Relaxed point defects in Ti3Ga2N (P4132)

Each is one defect in a periodic cell, named by the atoms that it adds and removes. Nearby atoms may have rearranged, and its site needn't be the most stable one. Unless it was free, the lattice is the bulk crystal's, which may come from another functional.

One interstitial Si atom (Ga32N16SiTi48), relaxed in r2SCAN with the lattice free:
97
Lattice="-6.8457 -6.8575 -6.8586 -6.8395 -6.8529 6.8478 -6.8961 6.914 6.8524" pbc="T T T"
Ti -8.269 -7.123 -4.299
Ti -5.975 -5.419 -3.71
Ti -9.416 -4.85 -3.167
Ga -10.746 -7.33 -2.958
Ti -4.823 -3.093 -2.653
N -7.692 -5.995 -2.578
Ga -9.022 -9.038 -2.226
Ti -7.103 -4.27 -1.456
Ga -11.484 -5.594 -1.263
Ti -8.825 -6.562 -0.888
N -5.974 -2.564 -0.903
N -12.855 -2.522 -0.88
Ga -9.774 -3.851 -0.523
Ti -11.119 -8.282 -0.322
Ti -11.146 -1.39 -0.298
Ti -4.275 -1.445 -0.271
Ti -7.697 -1.969 0.241
Ga -13.247 -6.247 0.411
Ga -6.352 -6.356 0.473
Ga -6.344 0.456 0.481
Ti -5.41 -3.695 0.841
Ti -12.288 -3.631 0.844
N -2.552 -0.853 0.846
N -9.41 -0.831 0.828
Ti -12.24 -10.5 0.868
N -9.417 -7.722 0.874
Ga -8.046 -4.62 1.2
Ti -10.523 -5.701 1.336
Ti -10.552 0.872 1.419
Ti -3.688 0.869 1.44
Ti -3.134 -2.565 1.973
Ti -10.004 -2.524 1.965
Ga -12.997 -8.032 2.15
Si -10.745 -7.957 2.151
Ga -12.489 -1.168 2.182
Ga -5.608 -1.225 2.2
Ti -8.279 -0.27 2.55
Ti -8.287 -7.125 2.586
Ti -15.234 -7.037 2.57
N -4.271 -4.274 2.553
N -11.144 -4.211 2.602
N -11.17 2.544 2.557
Ga -14.207 -2.878 2.92
Ga -7.327 -2.919 2.928
Ga -14.258 -9.894 2.96
Ti -12.859 -5.373 3.133
Ti -5.98 -5.404 3.144
Ti -5.971 1.452 3.144
Ti -16.308 -4.797 3.687
Ti -9.384 -4.81 3.711
Ti -9.425 1.965 3.734
Ga -10.776 -0.447 3.906
Ga -10.737 -7.155 4.289
N -7.677 -5.965 4.279
N -14.573 -5.926 4.27
Ti -11.729 -3.085 4.272
Ti -4.854 -3.134 4.264
N -7.694 0.883 4.265
Ti -4.879 3.747 4.258
Ga -15.913 -9 4.632
Ga -9.052 -2.153 4.622
Ga -9.044 4.669 4.626
Ti -13.41 -7.671 4.823
Ti -13.447 -0.787 4.847
Ti -6.574 -0.826 4.856
Ti -7.102 -4.256 5.404
Ti -13.993 -4.21 5.383
Ti -7.135 2.614 5.411
Ga -18.381 -5.581 5.594
Ga -11.534 1.291 5.609
Ga -11.546 -5.445 5.705
Ti -8.799 -6.552 6.003
Ti -15.683 -6.547 5.962
N -5.993 -2.553 5.986
N -12.86 -2.509 5.977
Ti -8.865 0.332 5.961
Ga -16.641 -3.9 6.264
Ga -9.762 -3.841 6.361
Ga -9.819 2.999 6.354
Ti -11.153 -1.377 6.571
Ti -7.759 -1.952 7.091
Ti -14.532 -1.927 7.107
Ti -7.722 4.924 7.118
Ga -20.067 -6.303 7.32
Ti -12.258 -3.656 7.703
N -9.453 -0.792 7.695
Ga -14.83 -4.733 8.008
Ga -8.059 -4.661 8.048
Ga -8.123 2.274 8.072
Ti -10.595 0.929 8.271
Ti -16.603 -3.045 8.723
Ti -10.015 -2.522 8.827
Ga -12.496 -1.162 9.033
N -11.111 -4.252 9.399
Ga -14.136 -2.923 9.781
Ga -10.799 -0.435 10.75
Ti -13.449 -0.8 11.7
